Relaxed point defects in Al4Sb3As (P-43m)

Each is one defect in a periodic cell, named by the atoms that it adds and removes. Nearby atoms may have rearranged, and its site needn't be the most stable one. Unless it was free, the lattice is the bulk crystal's, which may come from another functional.

Mg in place of one Al atom (Al47As12MgSb36, charge -1), relaxed in r2SCAN+rVV10:
96
Lattice="6.0352 12.0705 6.0352 6.0352 6.0352 -12.0705 -6.0352 12.0705 -6.0352" pbc="T T T"
Sb 0 15.102 -15.09
Al 1.478 16.669 -13.522
Sb 3.035 9.048 -12.066
As 0.003 12.072 -12.073
Sb 3.02 15.076 -12.067
As 0.002 18.113 -12.084
Sb 3.021 21.131 -12.073
Al 4.594 10.623 -10.587
Al 1.45 13.523 -10.626
Al -1.441 16.671 -10.633
Al 4.588 16.659 -10.629
Al 1.448 19.561 -10.634
Al 4.584 22.698 -10.623
Sb 3.033 6.037 -9.055
Sb 0 9.053 -9.052
Sb 0.007 15.089 -9.073
Sb 6.028 15.081 -9.052
Sb 3.022 18.111 -9.059
Sb 6.042 21.127 -9.053
Sb 6.028 9.095 -9.006
Sb -3.02 12.073 -9.037
Sb 3 12.077 -9.049
Sb 3.017 24.146 -9.048
Al 4.589 7.523 -7.485
Al 1.437 10.635 -7.475
Al 7.46 10.64 -7.468
Al 4.578 13.518 -7.48
Al -1.451 13.558 -7.48
Al 1.448 16.659 -7.498
Al 7.477 16.654 -7.487
Al 4.592 19.559 -7.488
Al 1.447 22.697 -7.484
Al 7.493 22.691 -7.475
Al 4.594 25.6 -7.487
Sb 3.018 3.018 -6.034
As -0.003 6.037 -6.032
Sb -3.02 9.067 -6.034
Sb 2.996 9.054 -6.027
As -0.015 12.077 -6.032
As 6.021 12.081 -6.012
Sb -2.972 15.13 -6.042
Sb 3.013 15.092 -6.033
Sb 9.023 15.059 -6.037
As 0.022 18.116 -6.049
As 6.037 18.107 -6.034
Sb 3.03 21.132 -6.037
Al 1.443 7.488 -4.585
Al -1.453 10.634 -4.556
Al 4.572 10.625 -4.586
Mg -4.637 13.481 -4.636
Al 1.435 13.526 -4.587
Al 7.462 13.519 -4.575
Al 10.598 16.638 -4.624
Al -1.433 16.676 -4.611
Al 4.587 16.662 -4.588
Al 1.46 19.553 -4.609
Al 7.491 19.558 -4.586
Al 4.587 22.709 -4.581
Sb 0.004 3.014 -3.001
Sb -3.018 6.037 -3.017
Sb 3.019 6.042 -3.034
Sb 0.002 9.04 -3.014
Sb 6.036 9.057 -3.021
Sb -2.983 12.065 -2.981
Sb 3.01 12.076 -3.011
Sb -0.004 15.095 -3.013
Sb 6.033 15.097 -3.004
Sb -3.018 18.096 -3.017
Sb 3.021 18.111 -3.018
Sb -0.002 21.093 -3.047
Al 4.59 7.482 -1.457
Al 1.446 16.663 -1.451
Al -1.456 19.551 -1.456
Al 1.412 22.673 -1.473
Al 1.483 4.588 -1.441
Al -1.441 7.477 -1.44
Al 1.441 10.623 -1.447
Al -1.445 13.506 -1.444
Al 4.582 13.524 -1.443
Al 7.49 16.674 -1.448
Al 4.583 19.565 -1.441
As 0.003 6.021 0.005
Sb 3.017 9.046 -0.006
As 0.006 12.074 0.007
As 6.035 12.072 0.002
Sb 3.016 15.093 0.006
As 0.001 18.111 0.002
Al 1.447 7.477 1.448
Al 4.583 10.619 1.442
Al 1.443 13.518 1.443
Al 1.448 19.567 1.448
Al 7.484 13.523 1.456
Al 4.595 16.656 1.457
Sb 2.997 12.063 2.997
Al 4.569 13.486 4.568
As 5.948 11.979 5.948

Mg in place of one Al atom (Al47As12MgSb36, atomic moments summing to 0.5 μB), relaxed in r2SCAN+rVV10:
96
Lattice="6.0352 12.0705 6.0352 6.0352 6.0352 -12.0705 -6.0352 12.0705 -6.0352" pbc="T T T"
Mg 1.39 19.478 -16.714
Sb 0.002 15.095 -15.089
Al 1.484 16.647 -13.522
Sb 3.035 9.04 -12.067
As 0.005 12.061 -12.069
Sb 3.025 15.069 -12.059
As 0.018 18.092 -12.076
Sb 3.028 21.118 -12.063
Al 4.594 10.611 -10.597
Al 1.451 13.498 -10.62
Al -1.434 16.646 -10.628
Al 4.597 16.645 -10.623
Al 1.454 19.544 -10.624
Al 4.593 22.688 -10.617
Sb 3.036 6.026 -9.058
Sb 0.004 15.073 -9.053
Sb 3.026 18.095 -9.053
Sb 6.034 9.101 -9.003
Sb -3.023 12.061 -9.036
Sb 3.004 12.063 -9.039
Sb 6.034 15.068 -9.047
Sb 0.008 21.115 -9.05
Sb 6.046 21.118 -9.048
Sb 3.023 24.136 -9.046
Al 4.608 7.477 -7.487
Al 1.443 10.609 -7.469
Al 7.476 10.63 -7.453
Al -1.451 13.509 -7.463
Al 4.587 13.501 -7.475
Al 1.454 16.642 -7.488
Al 7.478 16.644 -7.483
Al 4.595 19.546 -7.485
Al 1.451 22.687 -7.478
Al 7.494 22.681 -7.473
Al 4.598 25.586 -7.484
As 0.003 6.027 -6.03
Sb 3.018 9.038 -6.03
Sb -3.018 9.06 -6.033
As -0.004 12.055 -6.017
As 6.027 12.07 -6.006
Sb 9.024 15.047 -6.039
Sb -2.964 15.135 -6.036
Sb 3.02 15.08 -6.027
As 0.03 18.105 -6.043
As 6.039 18.099 -6.032
Sb 3.032 21.123 -6.035
Sb 3.022 27.15 -6.034
Al 1.451 7.463 -4.583
Al -1.451 10.611 -4.55
Al 4.583 10.608 -4.581
Al 1.446 13.508 -4.582
Al 7.469 13.505 -4.57
Al 10.598 16.619 -4.626
Al -1.416 16.666 -4.593
Al 4.593 16.653 -4.585
Al 1.466 19.541 -4.602
Al 7.492 19.546 -4.586
Al 4.59 22.694 -4.579
Sb 0.004 3.005 -3
Sb -3.015 6.027 -3.014
Sb 3.031 6.027 -3.029
Sb 0.012 9.032 -3.009
Sb -2.979 12.062 -2.98
Sb 3.017 12.061 -3.008
Sb 0.008 15.082 -3.006
Sb 6.036 15.087 -3.003
Sb -3.011 18.087 -3.011
Sb 3.024 18.101 -3.012
Sb -0.003 21.083 -3.047
Sb 6.037 21.114 -3.013
Al 1.411 22.653 -1.473
Al 1.472 4.574 -1.438
Al -1.439 7.461 -1.439
Al 4.596 7.466 -1.448
Al 1.448 10.609 -1.44
Al -1.438 13.492 -1.437
Al 4.587 13.511 -1.441
Al 1.454 16.653 -1.442
Al 7.492 16.66 -1.447
Al -1.449 19.537 -1.45
Al 4.587 19.551 -1.438
As 0.007 6.017 0.008
Sb 3.023 9.033 -0.001
As 0.009 12.06 0.009
As 6.039 12.064 0.004
Sb 3.023 15.084 0.011
As 0.007 18.102 0.008
Al 4.587 10.609 1.442
Al 1.443 13.507 1.442
Al 1.454 7.463 1.453
Al 7.485 13.511 1.456
Al 4.599 16.647 1.458
Al 1.452 19.555 1.452
Sb 2.994 12.051 2.994
Al 4.563 13.472 4.563
As 5.943 11.968 5.941

Ge in place of one Sb atom (Al48As12GeSb35, charge -1), relaxed in r2SCAN+rVV10:
96
Lattice="6.0352 12.0705 6.0352 6.0352 6.0352 -12.0705 -6.0352 12.0705 -6.0352" pbc="T T T"
As 0.013 18.136 -18.073
Al 1.347 19.675 -16.544
Sb 3.018 12.073 -15.082
Sb 0.001 15.094 -15.087
Sb 3 18.131 -15.103
Sb 3.002 24.114 -15.073
Al 4.6 13.504 -13.499
Al 1.453 16.679 -13.519
Al 4.573 19.553 -13.516
Al 4.572 25.579 -13.526
As 0.003 12.075 -12.07
Sb 3.018 15.088 -12.075
As -0.011 18.135 -12.1
Sb 2.998 21.14 -12.099
As 6.034 24.143 -12.067
Sb 3.041 9.07 -12.04
As 6.028 12.043 -12.04
Al 1.462 13.515 -10.614
Al -1.435 16.682 -10.64
Al 4.591 16.654 -10.622
Al 1.452 19.558 -10.645
Al 4.574 22.686 -10.638
Al 4.697 10.513 -10.504
Ge 6.038 9.05 -9.053
Sb 0.007 9.054 -9.051
Sb 3.037 12.048 -9.068
Sb -0.004 15.09 -9.057
Sb 6.037 15.078 -9.052
Sb 3.017 18.107 -9.058
Sb 6.036 21.128 -9.051
Sb 3.019 24.144 -9.057
Sb 3.04 6.064 -9.036
Sb -3.017 12.069 -9.047
Sb 9.055 18.109 -9.048
Al 4.693 7.605 -7.598
Al 7.376 10.511 -7.604
Al 1.462 10.632 -7.48
Al -1.458 13.533 -7.472
Al 4.583 13.503 -7.484
Al 1.447 16.662 -7.487
Al 7.482 16.654 -7.486
Al 4.588 19.554 -7.487
Al 10.619 19.557 -7.463
Al 1.446 22.695 -7.491
Al 7.495 22.686 -7.468
Al 4.588 25.596 -7.485
Sb 3.036 9.039 -6.06
As 6.048 12.042 -6.066
Sb 3.019 3.022 -6.032
As 0.004 6.034 -6.033
Sb -3.013 9.057 -6.036
As 0 12.071 -6.036
Sb -3.032 15.075 -6.009
Sb 3.018 15.086 -6.038
Sb 9.057 15.087 -6.03
As 0.002 18.11 -6.035
As 6.038 18.105 -6.035
Sb 3.02 21.125 -6.036
Al 1.461 7.497 -4.598
Al -1.457 10.64 -4.577
Al 4.584 10.627 -4.609
Al 1.443 13.525 -4.587
Al 7.473 13.503 -4.612
Al -1.459 16.666 -4.592
Al 4.588 16.658 -4.591
Al 10.618 16.68 -4.588
Al 1.445 19.563 -4.585
Al 7.498 19.555 -4.592
Al 4.592 22.698 -4.585
Sb 0.002 3.017 -3.01
Sb 3.017 6.032 -3.019
Sb -0.003 9.047 -3.016
Sb 6.037 9.054 -3.027
Sb 3.019 12.068 -3.021
Sb -0.005 15.089 -3.015
Sb 6.046 15.085 -3.023
Sb 3.019 18.106 -3.018
Sb 0 21.127 -3.004
Al 4.589 7.489 -1.456
Al 1.447 10.623 -1.45
Al 4.589 13.522 -1.455
Al 7.497 16.674 -1.46
Al 1.454 4.592 -1.43
Al 1.443 16.661 -1.449
Al 4.591 19.559 -1.449
Al 1.436 22.716 -1.426
Sb 3.02 9.052 0.001
As 0.001 12.07 0
As 6.037 12.071 0
Sb 3.02 15.088 -0.001
Al 1.455 7.469 1.447
Al 1.446 13.521 1.448
Al 1.448 19.561 1.449
Al 4.587 10.625 1.45
Al 7.484 13.524 1.451
Al 4.59 16.661 1.452

Ge in place of one Sb atom (Al48As12GeSb35, atomic moments summing to 0.5 μB), relaxed in r2SCAN+rVV10:
96
Lattice="6.0352 12.0705 6.0352 6.0352 6.0352 -12.0705 -6.0352 12.0705 -6.0352" pbc="T T T"
Al 1.323 19.654 -16.545
Sb 3.017 12.086 -15.085
Sb 0 15.101 -15.088
Sb 2.993 18.144 -15.104
Al 1.455 16.676 -13.521
Al 4.567 19.563 -13.518
Al 4.567 25.581 -13.521
As 0.002 12.083 -12.069
Sb 3.018 15.099 -12.071
As 0.003 18.141 -12.095
As 6.03 18.121 -12.07
Sb 2.996 21.155 -12.098
As 6.031 24.15 -12.067
As 6.036 6.072 -12.045
Sb 3.042 9.087 -12.041
As 6.027 12.067 -12.047
Al 1.46 13.515 -10.615
Al 7.485 13.515 -10.617
Al -1.434 16.684 -10.64
Al 4.588 16.668 -10.622
Al 1.456 19.566 -10.638
Al 7.478 19.567 -10.623
Al 4.573 22.695 -10.635
Al 4.698 10.532 -10.522
Sb 0.011 9.068 -9.052
Ge 6.038 9.091 -9.055
Sb 3.04 12.06 -9.067
Sb -0.009 15.099 -9.051
Sb 6.035 15.1 -9.05
Sb 3.013 18.115 -9.051
Sb 3.018 24.154 -9.054
Sb 3.048 6.078 -9.039
Sb -3.022 12.076 -9.046
Sb 9.03 12.054 -9.035
Sb 6.035 21.143 -9.05
Al 4.712 7.584 -7.595
Al 7.369 10.529 -7.58
Al 1.464 10.64 -7.483
Al -1.465 13.529 -7.467
Al 4.584 13.516 -7.486
Al 1.44 16.67 -7.481
Al 7.481 16.669 -7.483
Al 4.588 19.563 -7.486
Al 10.612 19.566 -7.468
Al 1.446 22.704 -7.484
Al 7.496 22.697 -7.471
Al 4.587 25.599 -7.483
Sb 3.056 9.056 -6.073
As 6.047 12.066 -6.058
Sb 3.02 3.036 -6.033
As 0.006 6.051 -6.037
Sb -3.017 9.07 -6.037
As 0 12.083 -6.033
Sb -3.048 15.087 -6.001
Sb 3.021 15.103 -6.037
Sb 9.054 15.099 -6.034
As -0.007 18.121 -6.033
As 6.039 18.122 -6.033
Sb 3.017 21.135 -6.031
Al 1.469 7.499 -4.606
Al -1.458 10.647 -4.583
Al 4.587 10.64 -4.605
Al 1.443 13.537 -4.589
Al 7.476 13.517 -4.603
Al -1.466 16.672 -4.588
Al 4.591 16.674 -4.589
Al 10.615 16.677 -4.589
Al 1.439 19.569 -4.584
Al 7.503 19.565 -4.591
Al 4.592 22.704 -4.586
Sb 0.002 3.033 -3.011
Sb 3.02 6.044 -3.019
Sb 0.003 9.066 -3.024
Sb 6.037 9.068 -3.024
Sb 3.019 12.086 -3.022
Sb -0.012 15.101 -3.015
Sb 6.047 15.105 -3.021
Sb 3.015 18.12 -3.015
Sb -0.009 21.137 -3.005
Al 4.585 7.498 -1.452
Al 4.588 13.533 -1.451
Al 1.44 16.669 -1.451
Al 7.499 16.684 -1.456
Al 4.592 19.569 -1.453
Al 1.448 4.601 -1.429
Al -1.436 7.48 -1.438
Al 1.443 10.639 -1.449
Al 1.43 22.717 -1.428
Sb 3.013 9.065 0.001
As 6.037 12.086 0.001
Sb 3.018 15.104 0.001
Al 4.585 10.635 1.446
Al 4.591 16.673 1.449
Al 1.446 19.565 1.445
Al 7.482 13.531 1.452
Sb 3.019 12.085 3.018

Si in place of one As atom (Al24As5Sb18Si, charge +1), loosely relaxed in r2SCAN+rVV10:
48
Lattice="-6.0352 -6.0352 6.0352 -6.0352 6.0352 6.0352 -6.0352 0 -12.0705" pbc="T T T"
Sb -9.075 0.02 -8.992
Al -7.351 1.506 -7.583
Al -10.606 -1.495 -7.426
Sb -8.923 -3.044 -6.086
As -6.005 0.002 -6.078
Sb -8.936 3.046 -6.11
As -12.028 0.014 -6.043
Al -10.466 -4.994 -5.045
Al -10.485 1.439 -4.683
Al -13.382 -1.486 -4.552
Al -7.406 -1.464 -4.595
Al -4.591 1.457 -4.619
Al -13.502 4.472 -4.46
Sb -11.855 -3.254 -3.298
Sb -9.004 -0.021 -3.055
Sb -3.031 -0.027 -3.063
Sb -14.959 -0.015 -3.007
Sb -11.849 3.03 -3.048
Al -10.568 -1.564 -1.58
Al -13.373 1.464 -1.508
Al -7.516 1.469 -1.453
Al -10.496 4.662 -1.446
Al -4.609 -1.359 -1.345
Al -16.515 -1.017 -1.051
As -11.974 -0.062 -0.079
Sb -9.022 -3.053 -0.023
Sb -9.012 3.044 0.039
As -6.145 0.053 0.074
Si -2.799 0.01 0.166
Al -13.398 -1.491 1.431
Al -10.584 1.417 1.42
Al -7.536 -1.463 1.477
Al -7.396 4.566 1.5
Al -4.678 1.532 1.551
Sb -14.977 -0.005 2.941
Sb -12.014 -3.041 3.042
Sb -5.984 -3.039 3.037
Sb -11.981 3.035 3.028
Sb -9.006 0.042 3.066
Sb -5.891 3.277 3.266
Al -7.601 -4.493 4.519
Al -13.462 1.462 4.547
Al -10.621 -1.412 4.581
Al -7.384 1.512 4.578
As -12.052 0.006 6.046
Sb -9.079 -2.942 6.117
Sb -9.06 2.978 6.068
Al -10.587 1.368 7.542

Si in place of one As atom (Al24As5Sb18Si, atomic moments summing to 0.4 μB), loosely relaxed in r2SCAN+rVV10:
48
Lattice="-6.0352 -6.0352 6.0352 -6.0352 6.0352 6.0352 -6.0352 0 -12.0705" pbc="T T T"
Sb -9.083 -0.027 -8.963
Al -7.409 1.492 -7.576
Al -10.616 -1.486 -7.388
As -6.045 -0.002 -6.082
Sb -8.973 3.051 -6.096
Sb -8.962 -3.071 -6.043
As -12.049 0.013 -6.014
Al -10.538 -5.031 -5.04
Al -10.497 1.432 -4.658
Al -4.619 1.453 -4.654
Al -13.439 -1.477 -4.552
Al -7.401 -1.497 -4.573
Al -13.489 4.426 -4.399
Sb -11.913 -3.251 -3.289
Sb -3.031 0.011 -3.125
Sb -15.005 -0.021 -2.978
Sb -9.001 -0.032 -3.048
Sb -11.852 2.985 -2.982
Al -10.599 -1.558 -1.58
Al -13.409 1.452 -1.479
Al -7.496 1.468 -1.46
Al -10.503 4.657 -1.425
Al -4.472 -1.295 -1.283
Al -16.592 -1.026 -1.035
As -12 -0.067 -0.055
Sb -9.038 -3.028 -0.026
Sb -9.008 3.031 0.037
Si -2.464 0 0.107
As -6.099 0.068 0.051
Al -13.435 -1.488 1.445
Al -7.505 -1.437 1.446
Al -10.597 1.427 1.433
Al -4.561 1.474 1.481
Al -7.396 4.553 1.502
Sb -12.018 -3.032 3.03
Sb -5.956 -2.986 2.985
Sb -15.008 0.012 2.955
Sb -9 0.039 3.044
Sb -11.924 3.073 3.076
Sb -5.864 3.234 3.227
Al -7.6 -4.422 4.425
Al -13.474 1.498 4.535
Al -10.647 -1.374 4.571
Al -7.377 1.507 4.57
Sb -9.086 -2.904 6.049
As -12.094 0.013 6.034
Sb -9.027 2.936 6.095
Al -10.602 1.353 7.517

Si in place of one As atom (Al48As11Sb36Si, charge -1), relaxed in r2SCAN+rVV10:
96
Lattice="6.0352 12.0705 6.0352 6.0352 6.0352 -12.0705 -6.0352 12.0705 -6.0352" pbc="T T T"
Al 1.446 16.658 -13.535
As 0.003 12.07 -12.072
Sb 3.018 15.088 -12.074
As -0.001 18.106 -12.077
Sb 3.02 21.126 -12.073
Al 4.585 10.611 -10.622
Al 1.448 13.521 -10.626
Al -1.449 16.661 -10.629
Al 4.591 16.656 -10.627
Al 1.447 19.556 -10.63
Al 4.586 22.699 -10.622
Sb 3.017 12.069 -9.053
Sb -0.002 15.085 -9.056
Sb 3.02 18.104 -9.058
Sb 6.039 21.126 -9.054
Sb 6.016 27.155 -9.051
Sb 6.049 9.054 -9.05
Sb 6.039 15.087 -9.048
Sb 3.014 24.143 -9.047
Al 4.583 7.486 -7.499
Al 1.441 10.626 -7.485
Al 7.472 10.629 -7.483
Al -1.464 13.521 -7.488
Al 4.586 13.518 -7.485
Al 1.446 16.657 -7.491
Al 7.499 16.658 -7.483
Al 4.593 19.553 -7.486
Al 1.447 22.694 -7.479
Al 7.486 22.699 -7.478
Al 4.592 25.591 -7.479
Sb 9.053 21.124 -6.05
As -0.001 6.035 -6.033
Sb 3.015 9.05 -6.037
As -0.007 12.071 -6.036
As 6.029 12.07 -6.026
Sb -3.015 15.089 -6.021
Sb 3.018 15.087 -6.035
Sb 9.053 15.084 -6.016
As 0.008 18.105 -6.042
As 6.042 18.104 -6.034
Sb 3.028 21.121 -6.035
Al 1.444 7.486 -4.588
Al -1.465 10.623 -4.589
Al 4.58 10.622 -4.588
Al -4.626 13.489 -4.626
Al 1.44 13.521 -4.589
Al 7.479 13.523 -4.591
Al -1.448 16.664 -4.598
Al 4.593 16.659 -4.588
Al 10.655 16.695 -4.621
Al 1.446 19.558 -4.593
Al 7.499 19.557 -4.587
Al 4.596 22.701 -4.588
Sb 3.016 6.034 -3.018
Sb -0.005 9.053 -3.018
Sb 6.035 9.051 -3.017
Sb -3.021 12.085 -3.021
Sb 3.012 12.069 -3.014
Sb -0.004 15.091 -3.016
Sb 6.036 15.085 -3.008
Sb -3.013 18.106 -3.013
Sb 3.023 18.108 -3.022
Sb 9.049 18.086 -3.013
Sb 0.019 21.119 -3.019
Sb 6.037 21.118 -3.021
Sb 3.022 24.121 -3.021
Al 1.448 4.576 -1.45
Al -1.452 13.51 -1.452
Al 1.449 16.664 -1.451
Al -1.449 7.479 -1.449
Al 4.586 7.483 -1.45
Al 1.443 10.62 -1.445
Al 4.584 13.518 -1.443
Al 7.483 16.666 -1.441
Al -1.449 19.57 -1.449
Al 4.592 19.556 -1.443
Al 1.414 22.731 -1.417
As 0.001 6.029 0.001
Sb 3.022 9.052 0.003
As 0.001 12.073 0.001
As 6.036 12.069 0.006
Sb 3.016 15.091 0.003
Sb 9.049 15.083 0.002
As 0.001 18.109 0
Sb 3.019 21.121 -0.02
Si 0.001 24.136 0.001
Al 1.448 7.482 1.447
Al 4.593 16.664 1.449
Al 1.447 19.573 1.446
Al 4.588 10.623 1.463
Al 1.451 13.512 1.45
Al 7.484 13.521 1.463
Sb 3.022 12.085 3.021
Sb 6.02 15.088 3.017
Sb 3.013 18.107 3.012
Al 4.625 13.487 4.624

Zn in place of one Al atom (Al23As6Sb18Zn, atomic moments summing to 0.5 μB), relaxed in r2SCAN+rVV10:
48
Lattice="-6.0352 -6.0352 6.0352 -6.0352 6.0352 6.0352 -6.0352 0 -12.0705" pbc="T T T"
Sb -9.038 -0.013 -9.037
Al -7.482 1.475 -7.48
Al -10.609 -1.469 -7.441
Sb -9.024 -3.077 -5.989
As -12.066 -0.009 -6.022
As -6.046 0.025 -6.031
Sb -9.07 3.024 -6.037
Zn -10.699 -4.598 -4.645
Al -13.492 -1.471 -4.563
Al -7.479 -1.44 -4.602
Al -10.619 1.45 -4.583
Al -4.588 1.464 -4.59
Sb -12.034 -3.056 -3.012
Sb -6.031 -3.009 -3.023
Sb -15.081 -0.011 -3.011
Sb -9.05 -0.002 -3.019
Sb -3.028 0.004 -3.024
Sb -12.073 3.026 -3.03
Al -10.625 -1.457 -1.454
Al -7.48 1.448 -1.452
Al -10.657 4.63 -1.466
Al -4.585 -1.445 -1.448
Al -13.503 1.449 -1.45
Sb -9.042 -3.011 0.005
As -12.053 0.006 -0.013
As -6.029 0.001 0
Sb -9.055 3.042 -0.024
Al -13.522 -1.426 1.417
Al -10.624 1.457 1.442
Al -7.482 4.594 1.446
Al -7.469 -1.447 1.458
Al -4.574 1.436 1.455
Sb -12.081 -2.998 3.018
Sb -6.031 -3.023 3.039
Sb -15.072 0.036 3.008
Sb -9.051 0.006 3.012
Sb -6.036 3.007 3.003
Al -7.481 -4.611 4.592
Al -10.613 -1.446 4.596
Al -7.476 1.444 4.591
Al -13.502 1.458 4.597
Al -4.61 4.589 4.582
Sb -9.041 -3.021 6.038
As -12.062 0.002 6.044
Sb -9.059 3.006 6.037
As -6.046 6.012 6.02
Al -10.616 1.447 7.498
Al -7.482 4.593 7.459

Zn in place of one Al atom (Al47As12Sb36Zn, charge -1), relaxed in r2SCAN+rVV10:
96
Lattice="6.0352 12.0705 6.0352 6.0352 6.0352 -12.0705 -6.0352 12.0705 -6.0352" pbc="T T T"
Sb 0.001 15.098 -15.088
Al 1.474 16.68 -13.537
Sb 3.031 9.051 -12.067
As 0.003 12.071 -12.07
Sb -3.016 15.088 -12.068
Sb 3.018 15.085 -12.074
As 0.002 18.111 -12.083
Sb 3.018 21.125 -12.08
Al 4.606 10.608 -10.593
Al 1.451 13.526 -10.623
Al -1.441 16.669 -10.63
Al 4.59 16.656 -10.628
Al 1.448 19.559 -10.634
Al 4.584 22.693 -10.629
Sb 3.031 6.036 -9.054
Sb 6.069 9.031 -9.072
Sb 0.002 9.052 -9.051
Sb 3.012 12.069 -9.053
Sb -0.001 15.088 -9.058
Sb 6.034 15.083 -9.051
Sb 3.021 18.107 -9.059
Sb 6.038 21.125 -9.053
Sb 3.019 24.143 -9.052
Sb -3.019 12.071 -9.04
Al 4.603 7.517 -7.502
Al 1.441 10.633 -7.477
Al 7.455 10.612 -7.497
Al 4.581 13.517 -7.482
Al -1.466 13.553 -7.467
Al 1.445 16.662 -7.491
Al 7.485 16.656 -7.486
Al 4.589 19.556 -7.486
Al 1.447 22.696 -7.484
Al 7.491 22.691 -7.477
Al 4.593 25.598 -7.487
As 0.001 6.037 -6.033
Sb -3.017 9.064 -6.035
Sb 3.012 9.053 -6.036
As -6.031 12.071 -6.032
As -0.013 12.075 -6.034
As 6.032 12.071 -6.03
Sb -3.037 15.067 -6.001
Sb 3.014 15.089 -6.035
Sb 9.05 15.081 -6.031
As 0.005 18.107 -6.038
As 6.038 18.106 -6.035
Sb 3.023 21.126 -6.033
Al 1.447 7.491 -4.585
Al -1.466 10.645 -4.561
Al 4.58 10.628 -4.59
Zn -4.596 13.513 -4.597
Al 1.436 13.523 -4.588
Al 7.478 13.521 -4.589
Al -1.461 16.648 -4.616
Al 4.587 16.661 -4.589
Al 10.635 16.672 -4.615
Al 1.447 19.556 -4.594
Al 7.492 19.558 -4.587
Al 4.586 22.704 -4.581
Sb 0.003 3.015 -3.005
Sb -3.017 6.038 -3.017
Sb 3.016 6.034 -3.023
Sb -0.004 9.05 -3.016
Sb 6.035 9.054 -3.021
Sb -3.04 12.103 -3.04
Sb 3.011 12.073 -3.014
Sb -0.009 15.09 -3.017
Sb 6.037 15.09 -3.013
Sb -3.018 18.092 -3.018
Sb 3.018 18.107 -3.016
Sb 0.004 21.116 -3.02
Al 4.588 7.482 -1.454
Al -1.466 13.497 -1.466
Al 1.442 16.658 -1.452
Al 7.49 16.669 -1.451
Al -1.456 19.552 -1.456
Al 1.477 4.572 -1.43
Al -1.441 7.478 -1.441
Al 1.442 10.621 -1.446
Al 4.585 13.521 -1.447
Al 4.584 19.562 -1.443
Al 1.42 22.707 -1.437
As 0.005 6.022 0.005
Sb 3.02 9.048 -0.002
As -0.002 12.074 -0.001
As 6.036 12.071 0.003
Sb 3.018 15.09 0.003
As 0.001 18.109 0.001
Al 1.449 7.477 1.449
Al 4.585 10.621 1.449
Al 1.446 13.516 1.445
Al 1.448 19.566 1.447
Al 7.484 13.522 1.456
Al 4.594 16.657 1.455
Sb 3.015 12.074 3.015
Al 4.601 13.493 4.601

Pd in place of one Al atom (Al23As6PdSb18, charge -1, atomic moments summing to 1.1 μB), relaxed in r2SCAN+rVV10:
48
Lattice="-6.0352 -6.0352 6.0352 -6.0352 6.0352 6.0352 -6.0352 0 -12.0705" pbc="T T T"
Sb -9.046 -0.021 -9.041
Al -7.457 1.484 -7.528
Al -10.602 -1.475 -7.428
As -6.042 0.028 -6.054
Sb -9.049 3.038 -6.051
As -12.064 0.008 -6.024
Sb -9.076 -3.045 -5.919
Pd -10.671 -4.714 -4.667
Al -13.468 -1.477 -4.564
Al -7.471 -1.429 -4.601
Al -10.612 1.47 -4.58
Al -4.601 1.471 -4.613
Sb -11.947 -3.057 -3.065
Sb -3.052 0.005 -3.055
Sb -6.035 -3.01 -3.011
Sb -15.06 -0.024 -2.986
Sb -9.04 0.012 -3.015
Sb -12.086 3.037 -3.016
Al -4.579 -1.453 -1.453
Al -10.619 -1.44 -1.45
Al -7.477 1.462 -1.45
Al -10.621 4.643 -1.489
Al -13.535 1.479 -1.404
Sb -9.03 -3 0.005
As -12.062 0.014 0.006
As -6.029 -0.001 -0.008
Sb -9.065 3.037 -0.024
Al -4.573 1.428 1.446
Al -7.492 4.578 1.447
Al -13.549 -1.396 1.457
Al -7.461 -1.448 1.463
Al -10.619 1.463 1.451
Sb -12.078 -2.992 3.011
Sb -6.024 -3.026 3.043
Sb -9.048 0.002 3.02
Sb -15.084 0.112 3.021
Sb -6.036 2.993 2.994
Al -7.506 -4.626 4.565
Al -10.611 -1.452 4.602
Al -13.484 1.442 4.622
Al -7.479 1.448 4.594
Al -4.635 4.588 4.587
Sb -9.033 -3.027 6.039
Sb -9.081 2.987 6.042
As -6.125 5.984 5.966
As -12.053 -0.01 6.066
Al -7.499 4.578 7.444
Al -10.606 1.421 7.52

Pd in place of one Al atom (Al23As6PdSb18, charge +1), relaxed in r2SCAN+rVV10:
48
Lattice="-6.0352 -6.0352 6.0352 -6.0352 6.0352 6.0352 -6.0352 0 -12.0705" pbc="T T T"
Sb -9.11 -0.065 -8.961
Al -7.489 1.43 -7.515
Al -10.686 4.653 -7.398
Al -10.668 -1.534 -7.334
As -6.008 0.062 -6.057
Sb -9.047 3.05 -6.061
As -12.077 0.013 -5.984
Sb -8.929 -3.04 -5.863
Pd -10.619 -4.701 -4.789
Al -13.509 -1.478 -4.592
Al -10.595 1.466 -4.571
Al -4.588 1.518 -4.596
Al -7.358 -1.378 -4.546
Sb -11.979 -3.139 -3.129
Sb -8.998 0.027 -3.025
Sb -3.066 0.026 -3.03
Sb -12.06 3.05 -3.005
Sb -15.059 -0.03 -2.945
Al -10.52 -1.511 -1.521
Al -10.629 4.71 -1.529
Al -4.563 -1.425 -1.407
Al -13.452 1.425 -1.415
Al -7.459 1.483 -1.436
As -11.972 -0.034 -0.057
Sb -9.045 3.105 -0.065
Sb -8.987 -3.009 0.017
As -6.028 0.027 0.027
As -0.219 -0.015 0.056
Al -13.489 -1.394 1.369
Al -10.563 1.468 1.403
Al -1.558 -1.513 1.499
Al -7.436 -1.438 1.484
Al -4.611 1.449 1.53
Al -7.503 4.623 1.459
Sb -15.033 0.195 2.939
Sb -12.09 -2.949 3.014
Sb -9.028 0.013 3.015
Sb -11.978 3.037 3.017
Sb -6.035 -3.057 3.082
Sb -6.07 3.061 3.058
Al -7.581 -4.575 4.599
Al -10.622 -1.413 4.598
Al -13.418 1.509 4.612
Al -7.484 1.452 4.614
Sb -9.105 -3.007 6.074
As -12.066 0.006 6.062
Sb -9.096 2.966 6.063
Al -10.62 1.412 7.535
